Relaxed structures from a DFT study of an adatom of I on free-standing monolayer 2H-WS2

They can include metastable forms and reference structures, such as a clean host or a free molecule. Learned potentials proposed many of the starting structures, and made any amorphous part.

A slab (IS72W36, net moment 1 μB), relaxed in HSE06:
109
Lattice="18.9535 0 0 -9.4768 16.4142 0 0 0 19" pbc="T T F"
S 0 1.84 6.474
S 3.159 1.841 6.473
S 6.318 1.84 6.472
S 9.477 1.84 6.472
S 12.636 1.84 6.472
S 15.795 1.841 6.473
S -1.579 4.576 6.473
S 1.58 4.576 6.473
S 4.738 4.576 6.472
S 7.898 4.576 6.472
S 11.057 4.576 6.472
S 14.216 4.576 6.473
S -3.158 7.312 6.473
S 0 7.312 6.473
S 3.159 7.312 6.473
S 6.318 7.311 6.472
S 9.477 7.312 6.473
S 12.637 7.311 6.473
S -4.738 10.048 6.474
S -1.579 10.047 6.473
S 1.58 10.047 6.473
S 4.739 10.048 6.474
S 7.897 10.047 6.473
S 11.057 10.047 6.473
S -6.317 12.783 6.473
S -3.158 12.783 6.473
S 0 12.783 6.472
S 3.159 12.783 6.473
S 6.317 12.783 6.473
S 9.477 12.783 6.477
S -7.897 15.52 6.474
S -4.739 15.519 6.473
S -1.579 15.519 6.472
S 1.58 15.519 6.472
S 4.739 15.519 6.474
S 7.897 15.52 6.474
W 0 0.016 8.033
W 3.159 0.018 8.032
W 6.318 0.017 8.031
W 9.477 0.017 8.03
W 12.636 0.017 8.031
W 15.795 0.018 8.032
W -1.579 2.753 8.032
W 1.58 2.753 8.031
W 4.739 2.752 8.031
W 7.898 2.752 8.03
W 11.057 2.752 8.03
W 14.215 2.752 8.031
W -3.159 5.488 8.031
W 0 5.488 8.031
W 3.159 5.488 8.031
W 6.318 5.488 8.03
W 9.477 5.488 8.03
W 12.636 5.488 8.03
W -4.738 8.223 8.031
W -1.579 8.224 8.031
W 1.58 8.224 8.031
W 4.738 8.223 8.031
W 7.896 8.223 8.031
W 11.058 8.223 8.031
W -6.318 10.959 8.032
W -3.158 10.959 8.031
W 0 10.959 8.031
W 3.159 10.959 8.031
W 6.318 10.959 8.032
W 9.477 10.953 8.033
W -7.891 13.698 8.033
W -4.737 13.694 8.031
W -1.579 13.695 8.03
W 1.579 13.695 8.031
W 4.738 13.694 8.031
W 7.892 13.698 8.033
S 0 1.841 9.59
S 3.16 1.842 9.589
S 6.318 1.84 9.589
S 9.477 1.84 9.588
S 12.636 1.84 9.589
S 15.794 1.842 9.59
S -1.579 4.576 9.589
S 1.58 4.576 9.589
S 4.739 4.576 9.589
S 7.898 4.576 9.588
S 11.056 4.576 9.588
S 14.215 4.576 9.589
S -3.158 7.312 9.589
S 0 7.312 9.589
S 3.159 7.312 9.589
S 6.317 7.311 9.589
S 9.477 7.311 9.589
S 12.637 7.311 9.589
S -4.737 10.047 9.589
S -1.579 10.047 9.589
S 1.579 10.047 9.589
S 4.738 10.047 9.59
S 7.895 10.044 9.591
S 11.059 10.044 9.591
S -6.313 12.783 9.591
S -3.157 12.783 9.589
S 0 12.783 9.589
S 3.158 12.783 9.589
S 6.314 12.783 9.592
S 9.477 12.783 9.569
S -7.895 15.522 9.592
S -4.737 15.519 9.589
S -1.579 15.519 9.589
S 1.58 15.519 9.589
S 4.738 15.519 9.589
S 7.896 15.522 9.592
I 9.466 12.79 12.528

A slab (IS72W36, net moment 1 μB), relaxed in HSE06:
109
Lattice="18.9535 0 0 -9.4768 16.4142 0 0 0 19" pbc="T T F"
S 0 1.824 6.474
S 3.159 1.824 6.474
S 6.318 1.823 6.474
S 9.477 1.824 6.473
S 12.636 1.824 6.473
S 15.796 1.823 6.474
S -1.579 4.56 6.473
S 1.58 4.559 6.474
S 4.739 4.56 6.473
S 7.898 4.559 6.472
S 11.057 4.559 6.472
S 14.216 4.559 6.473
S -3.158 7.295 6.473
S 0 7.295 6.473
S 3.159 7.295 6.473
S 6.318 7.295 6.473
S 9.477 7.295 6.473
S 12.636 7.295 6.473
S -4.738 10.031 6.473
S -1.579 10.031 6.473
S 1.58 10.031 6.473
S 4.739 10.031 6.473
S 7.897 10.031 6.473
S 11.057 10.031 6.474
S -6.317 12.766 6.474
S -3.159 12.767 6.474
S 0 12.766 6.473
S 3.159 12.766 6.473
S 6.319 12.767 6.474
S 9.477 12.766 6.474
S -7.897 15.502 6.478
S -4.737 15.502 6.474
S -1.579 15.502 6.473
S 1.58 15.502 6.473
S 4.738 15.502 6.473
S 7.897 15.502 6.474
W 3.165 0.003 8.034
W 6.319 -0.001 8.032
W 9.477 0 8.031
W 12.636 0 8.031
W 15.794 -0.001 8.032
W 18.948 0.003 8.034
W -1.579 2.737 8.032
W 1.58 2.735 8.033
W 4.739 2.737 8.032
W 7.898 2.736 8.031
W 11.057 2.736 8.03
W 14.215 2.736 8.031
W -3.159 5.471 8.031
W 0 5.472 8.032
W 3.159 5.472 8.032
W 6.318 5.471 8.031
W 9.477 5.471 8.03
W 12.636 5.471 8.03
W -4.738 8.207 8.031
W -1.579 8.207 8.031
W 1.58 8.207 8.031
W 4.739 8.207 8.031
W 7.898 8.207 8.031
W 11.057 8.207 8.031
W -6.316 10.942 8.032
W -3.158 10.942 8.032
W 0 10.943 8.031
W 3.159 10.943 8.031
W 6.318 10.942 8.032
W 9.476 10.942 8.032
W -4.738 13.678 8.033
W -1.579 13.678 8.032
W 1.58 13.678 8.031
W 4.738 13.678 8.032
W 7.898 13.679 8.033
W 11.056 13.672 8.034
S -0.001 1.827 9.592
S 3.161 1.828 9.592
S 6.319 1.824 9.59
S 9.477 1.824 9.589
S 12.636 1.824 9.589
S 15.794 1.824 9.59
S -1.58 4.561 9.59
S 1.58 4.56 9.59
S 4.739 4.561 9.59
S 7.898 4.559 9.589
S 11.057 4.559 9.589
S 14.215 4.559 9.589
S -3.159 7.295 9.589
S 0 7.295 9.589
S 3.159 7.295 9.589
S 6.318 7.295 9.589
S 9.477 7.295 9.589
S 12.636 7.295 9.589
S -4.737 10.029 9.59
S -1.579 10.031 9.59
S 1.58 10.031 9.589
S 4.738 10.031 9.589
S 7.897 10.029 9.59
S 11.056 10.03 9.59
S -6.315 12.763 9.592
S -3.158 12.766 9.59
S 0.001 12.766 9.589
S 3.159 12.766 9.589
S 6.317 12.766 9.59
S 9.475 12.763 9.592
S -7.897 15.502 9.57
S -4.734 15.502 9.592
S -1.578 15.502 9.59
S 1.58 15.502 9.589
S 4.737 15.502 9.59
S 7.893 15.502 9.592
I -7.896 15.507 12.528

A slab (IS72W36, charge -1), relaxed in HSE06:
109
Lattice="18.9535 0 0 -9.4768 16.4142 0 0 0 19" pbc="T T F"
S -0.011 1.83 6.448
S 6.3 1.83 6.447
S 9.461 1.831 6.446
S 12.621 1.831 6.446
S 15.782 1.831 6.446
S -1.592 4.568 6.447
S 7.881 4.568 6.447
S 11.041 4.568 6.446
S 14.202 4.568 6.446
S -3.172 7.305 6.447
S -0.014 7.304 6.45
S 6.303 7.304 6.45
S 9.461 7.305 6.447
S 12.621 7.305 6.446
S -4.753 10.043 6.447
S 11.042 10.043 6.447
S -6.332 12.784 6.449
S 3.145 12.774 6.45
S -7.904 15.506 6.449
S -4.761 15.506 6.449
S -1.597 15.508 6.447
S 1.564 15.509 6.447
S 4.725 15.509 6.447
S 7.886 15.508 6.448
S 3.145 1.824 6.455
S 1.567 4.565 6.451
S 4.722 4.565 6.451
S 3.145 7.303 6.451
S -1.596 10.042 6.451
S 1.565 10.039 6.451
S 4.725 10.039 6.451
S 7.885 10.042 6.451
S -3.18 12.779 6.455
S -0.018 12.775 6.451
S 6.307 12.775 6.451
S 9.47 12.779 6.455
W 3.145 -0.001 8.019
W 6.296 0.004 8.001
W 9.461 0.007 8.003
W 12.621 0.007 8.004
W 15.782 0.007 8.004
W 18.946 0.004 8.001
W 1.566 2.74 8.009
W 4.723 2.74 8.009
W 7.881 2.743 8.003
W 11.041 2.744 8.003
W 14.201 2.744 8.003
W 17.361 2.743 8.004
W -0.013 5.479 8.007
W 3.145 5.478 8.009
W 6.302 5.479 8.007
W 9.461 5.48 8.004
W 12.621 5.48 8.003
W 15.781 5.48 8.004
W -1.594 8.217 8.007
W 1.565 8.215 8.008
W 4.724 8.215 8.008
W 7.883 8.217 8.007
W 11.042 8.217 8.003
W 14.201 8.217 8.003
W -3.176 10.953 8.009
W -0.015 10.952 8.008
W 3.145 10.951 8.008
W 6.304 10.952 8.008
W 9.465 10.953 8.009
W 12.621 10.959 8.001
W -7.904 13.691 8.019
W -4.76 13.691 8.019
W -1.597 13.688 8.009
W 1.564 13.686 8.007
W 4.725 13.686 8.007
W 7.886 13.688 8.009
S -0.014 1.826 9.564
S 3.145 1.828 9.573
S 6.303 1.826 9.564
S 9.461 1.831 9.56
S 12.621 1.832 9.56
S 15.781 1.831 9.561
S -1.594 4.566 9.563
S 1.565 4.565 9.566
S 4.724 4.565 9.566
S 7.883 4.566 9.563
S 11.042 4.568 9.56
S 14.201 4.568 9.56
S -3.175 7.304 9.562
S -0.015 7.303 9.565
S 3.145 7.303 9.566
S 6.304 7.303 9.565
S 9.464 7.304 9.562
S 12.621 7.305 9.56
S -4.757 10.042 9.564
S -1.596 10.04 9.566
S 1.564 10.039 9.566
S 4.725 10.039 9.566
S 7.885 10.04 9.566
S 11.047 10.042 9.564
S -6.332 12.779 9.584
S -3.177 12.777 9.572
S -0.017 12.776 9.566
S 3.145 12.776 9.565
S 6.306 12.776 9.566
S 9.466 12.777 9.572
S -7.908 15.509 9.584
S -4.756 15.509 9.584
S -1.599 15.513 9.564
S 1.563 15.511 9.562
S 4.726 15.511 9.563
S 7.888 15.513 9.564
I -6.323 14.603 12.554

A slab (IS72W36, charge +1), relaxed in rev-vdW-DF2:
109
Lattice="19.0394 0 0 -9.5197 16.4886 0 0 0 19" pbc="T T F"
S -0.003 1.839 6.741
S 3.176 1.839 6.742
S 6.347 1.832 6.741
S 9.52 1.833 6.734
S 12.693 1.833 6.734
S 15.866 1.832 6.741
S -1.588 4.583 6.738
S 1.587 4.58 6.741
S 4.761 4.583 6.738
S 7.934 4.58 6.734
S 11.106 4.58 6.733
S 14.278 4.58 6.734
S -3.174 7.328 6.734
S 0 7.329 6.735
S 3.173 7.329 6.735
S 6.347 7.328 6.734
S 9.521 7.327 6.734
S 12.692 7.327 6.734
S -4.758 10.074 6.738
S -1.587 10.076 6.735
S 1.587 10.076 6.734
S 4.76 10.076 6.735
S 7.931 10.074 6.738
S 11.106 10.076 6.741
S -6.342 12.819 6.742
S -3.173 12.824 6.741
S 0 12.825 6.735
S 3.173 12.825 6.735
S 6.346 12.824 6.741
S 9.515 12.819 6.742
S -4.753 15.572 6.742
S -1.583 15.573 6.738
S 1.587 15.573 6.734
S 4.756 15.573 6.738
S 7.926 15.572 6.741
S -7.933 15.573 6.759
W 3.201 0.017 8.325
W 9.523 0.002 8.311
W 12.69 0.002 8.311
W 19.011 0.017 8.325
W 7.935 2.75 8.312
W 11.106 2.749 8.309
W 14.277 2.75 8.312
W -1.589 2.757 8.317
W 1.587 2.751 8.32
W 4.762 2.757 8.317
W -0.002 5.499 8.313
W 3.175 5.499 8.313
W 6.35 5.498 8.311
W 9.521 5.496 8.309
W 12.692 5.496 8.309
W 15.863 5.498 8.311
W -1.587 8.244 8.31
W 1.586 8.245 8.31
W 4.76 8.244 8.31
W 7.934 8.241 8.311
W 11.106 8.242 8.312
W 14.279 8.241 8.311
W -6.341 10.986 8.317
W -3.172 10.99 8.313
W 0 10.992 8.31
W 3.173 10.992 8.31
W 6.345 10.99 8.313
W 9.514 10.986 8.317
W -4.757 13.739 8.32
W -1.583 13.741 8.313
W 1.587 13.741 8.31
W 4.756 13.741 8.313
W 7.93 13.739 8.32
W 11.106 13.708 8.325
W -3.165 16.487 8.317
W 6.338 16.487 8.317
S -7.934 15.573 9.797
S 6.353 1.836 9.89
S 9.522 1.834 9.887
S 12.69 1.834 9.887
S 15.859 1.836 9.89
S -0.009 1.851 9.895
S 3.182 1.851 9.895
S -1.591 4.59 9.89
S 1.587 4.589 9.891
S 4.764 4.59 9.89
S 7.936 4.582 9.887
S 11.106 4.58 9.886
S 14.277 4.582 9.887
S -3.174 7.328 9.887
S 0 7.332 9.888
S 3.173 7.332 9.888
S 6.347 7.328 9.887
S 9.52 7.325 9.887
S 12.693 7.325 9.887
S -4.753 10.068 9.89
S -1.584 10.075 9.888
S 1.587 10.076 9.886
S 4.757 10.075 9.888
S 7.926 10.068 9.89
S 11.106 10.069 9.89
S -6.335 12.808 9.895
S -3.166 12.82 9.891
S 0.003 12.823 9.888
S 3.17 12.823 9.888
S 6.339 12.82 9.891
S 9.507 12.808 9.895
S -4.739 15.571 9.895
S -1.576 15.571 9.89
S 1.587 15.573 9.887
S 4.749 15.571 9.89
S 7.912 15.571 9.895
I -7.938 15.576 12.267

A slab (IS72W36, net moment 1 μB), relaxed in rev-vdW-DF2:
109
Lattice="19.0394 0 0 -9.5197 16.4886 0 0 0 19" pbc="T T F"
S -0.001 1.836 6.505
S 3.174 1.836 6.505
S 6.347 1.832 6.509
S 9.52 1.832 6.51
S 12.693 1.832 6.51
S 15.866 1.833 6.509
S -1.587 4.582 6.509
S 1.587 4.581 6.51
S 4.76 4.582 6.509
S 7.933 4.58 6.51
S 11.107 4.58 6.51
S 14.279 4.58 6.51
S -3.173 7.329 6.51
S 0 7.329 6.51
S 3.173 7.329 6.51
S 6.346 7.328 6.51
S 9.52 7.328 6.51
S 12.693 7.328 6.51
S -4.759 10.075 6.509
S -1.586 10.077 6.511
S 1.586 10.077 6.511
S 4.759 10.076 6.51
S 7.932 10.075 6.509
S 11.106 10.076 6.509
S -6.344 12.822 6.504
S -3.172 12.824 6.51
S 0.001 12.824 6.511
S 3.173 12.824 6.511
S 6.346 12.824 6.51
S 9.517 12.821 6.505
S -7.933 15.572 6.501
S -4.756 15.571 6.504
S -1.585 15.572 6.509
S 1.587 15.572 6.51
S 4.759 15.572 6.51
S 7.929 15.572 6.505
W 3.18 0.004 8.078
W 6.347 -0.001 8.083
W 9.52 0 8.085
W 12.693 0 8.085
W 15.865 -0.001 8.084
W 19.033 0.004 8.078
W -1.586 2.75 8.084
W 1.587 2.747 8.083
W 4.76 2.749 8.083
W 7.933 2.748 8.085
W 11.106 2.748 8.085
W 14.28 2.748 8.085
W -3.174 5.497 8.085
W 0 5.497 8.085
W 3.174 5.496 8.085
W 6.347 5.496 8.085
W 9.52 5.496 8.085
W 12.693 5.496 8.085
W -4.76 8.244 8.085
W -1.587 8.245 8.086
W 1.586 8.244 8.086
W 4.76 8.244 8.086
W 7.933 8.244 8.085
W 11.106 8.244 8.085
W -6.345 10.992 8.083
W -3.173 10.992 8.085
W 0 10.993 8.086
W 3.173 10.992 8.086
W 6.346 10.992 8.085
W 9.518 10.992 8.083
W -4.761 13.741 8.083
W -1.586 13.74 8.085
W 1.587 13.74 8.086
W 4.76 13.741 8.085
W 7.934 13.741 8.083
W 11.107 13.733 8.077
S -7.932 15.572 9.617
S 0 1.833 9.659
S 3.174 1.832 9.659
S 6.346 1.831 9.659
S 9.52 1.832 9.661
S 12.693 1.832 9.661
S 15.867 1.832 9.659
S -1.587 4.581 9.66
S 1.587 4.579 9.66
S 4.76 4.58 9.66
S 7.933 4.58 9.661
S 11.106 4.58 9.661
S 14.28 4.58 9.661
S -3.174 7.328 9.661
S 0 7.328 9.661
S 3.173 7.328 9.661
S 6.347 7.328 9.661
S 9.52 7.328 9.661
S 12.693 7.329 9.661
S -4.76 10.077 9.66
S -1.587 10.077 9.661
S 1.587 10.077 9.662
S 4.76 10.076 9.661
S 7.933 10.076 9.66
S 11.106 10.077 9.659
S -6.347 12.824 9.659
S -3.175 12.825 9.66
S 0 12.825 9.662
S 3.174 12.825 9.661
S 6.347 12.825 9.66
S 9.52 12.824 9.659
S -4.759 15.573 9.659
S -1.587 15.573 9.66
S 1.587 15.573 9.661
S 4.76 15.573 9.66
S 7.932 15.573 9.659
I -7.888 15.56 12.499

A slab (IS72W36, charge -1), relaxed in rev-vdW-DF2:
109
Lattice="19.0394 0 0 -9.5197 16.4886 0 0 0 19" pbc="T T F"
S 0 1.825 6.492
S 3.17 1.831 6.486
S 6.345 1.831 6.486
S 9.52 1.831 6.486
S 12.694 1.831 6.486
S 15.87 1.831 6.485
S -1.585 4.578 6.491
S 1.585 4.578 6.491
S 4.758 4.581 6.487
S 7.932 4.581 6.486
S 11.107 4.581 6.486
S 14.282 4.581 6.487
S -3.172 7.329 6.49
S 0 7.328 6.492
S 3.172 7.329 6.49
S 6.345 7.33 6.487
S 9.52 7.33 6.486
S 12.695 7.33 6.487
S -4.761 10.079 6.491
S -1.587 10.077 6.491
S 1.587 10.077 6.492
S 4.761 10.079 6.491
S 7.932 10.08 6.486
S 11.107 10.08 6.486
S -6.353 12.828 6.492
S -3.176 12.824 6.491
S 0 12.823 6.49
S 3.176 12.824 6.491
S 6.353 12.828 6.492
S 9.52 12.833 6.484
S -7.941 15.568 6.484
S -4.762 15.57 6.486
S -1.587 15.57 6.487
S 1.587 15.57 6.487
S 4.762 15.57 6.486
S 7.941 15.568 6.483
W 6.345 -0.001 8.06
W 9.52 -0.001 8.061
W 12.695 -0.001 8.06
W -1.586 2.744 8.065
W 1.586 2.744 8.065
W 4.758 2.747 8.06
W 7.932 2.748 8.06
W 11.107 2.748 8.06
W 14.281 2.747 8.06
W -3.172 5.496 8.064
W 0 5.495 8.066
W 3.172 5.496 8.064
W 6.345 5.497 8.062
W 9.52 5.497 8.06
W 12.694 5.497 8.061
W -4.76 8.246 8.064
W -1.586 8.244 8.066
W 1.586 8.244 8.066
W 4.76 8.246 8.064
W 7.933 8.246 8.06
W 11.106 8.246 8.06
W -6.349 10.995 8.065
W -3.174 10.993 8.066
W 0 10.992 8.066
W 3.174 10.993 8.066
W 6.35 10.995 8.065
W 9.52 11.001 8.054
W -4.764 13.742 8.065
W -1.588 13.74 8.064
W 1.588 13.74 8.064
W 4.764 13.742 8.065
W 7.942 13.746 8.072
W 11.097 13.746 8.072
W -6.354 16.484 8.054
W 6.354 16.484 8.054
W 9.52 16.478 8.072
S 0 1.825 9.646
S 3.172 1.825 9.637
S 6.345 1.831 9.635
S 9.52 1.832 9.635
S 12.695 1.831 9.634
S 15.867 1.825 9.637
S -1.587 4.576 9.64
S 1.586 4.576 9.64
S 4.76 4.578 9.637
S 7.933 4.58 9.635
S 11.106 4.58 9.635
S 14.28 4.578 9.637
S -3.174 7.328 9.64
S 0 7.327 9.641
S 3.174 7.328 9.64
S 6.348 7.33 9.637
S 9.52 7.33 9.635
S 12.691 7.33 9.637
S -4.763 10.078 9.64
S -1.587 10.077 9.641
S 1.587 10.077 9.641
S 4.763 10.078 9.64
S 7.939 10.081 9.637
S 11.101 10.081 9.637
S -6.352 12.828 9.646
S -3.176 12.826 9.64
S 0 12.826 9.64
S 3.177 12.826 9.64
S 6.352 12.828 9.646
S -4.766 15.575 9.637
S -1.589 15.573 9.637
S 1.589 15.574 9.637
S 4.767 15.575 9.637
S 9.52 12.83 9.656
S -7.938 15.57 9.657
S 7.938 15.57 9.657
I 9.515 14.661 12.517
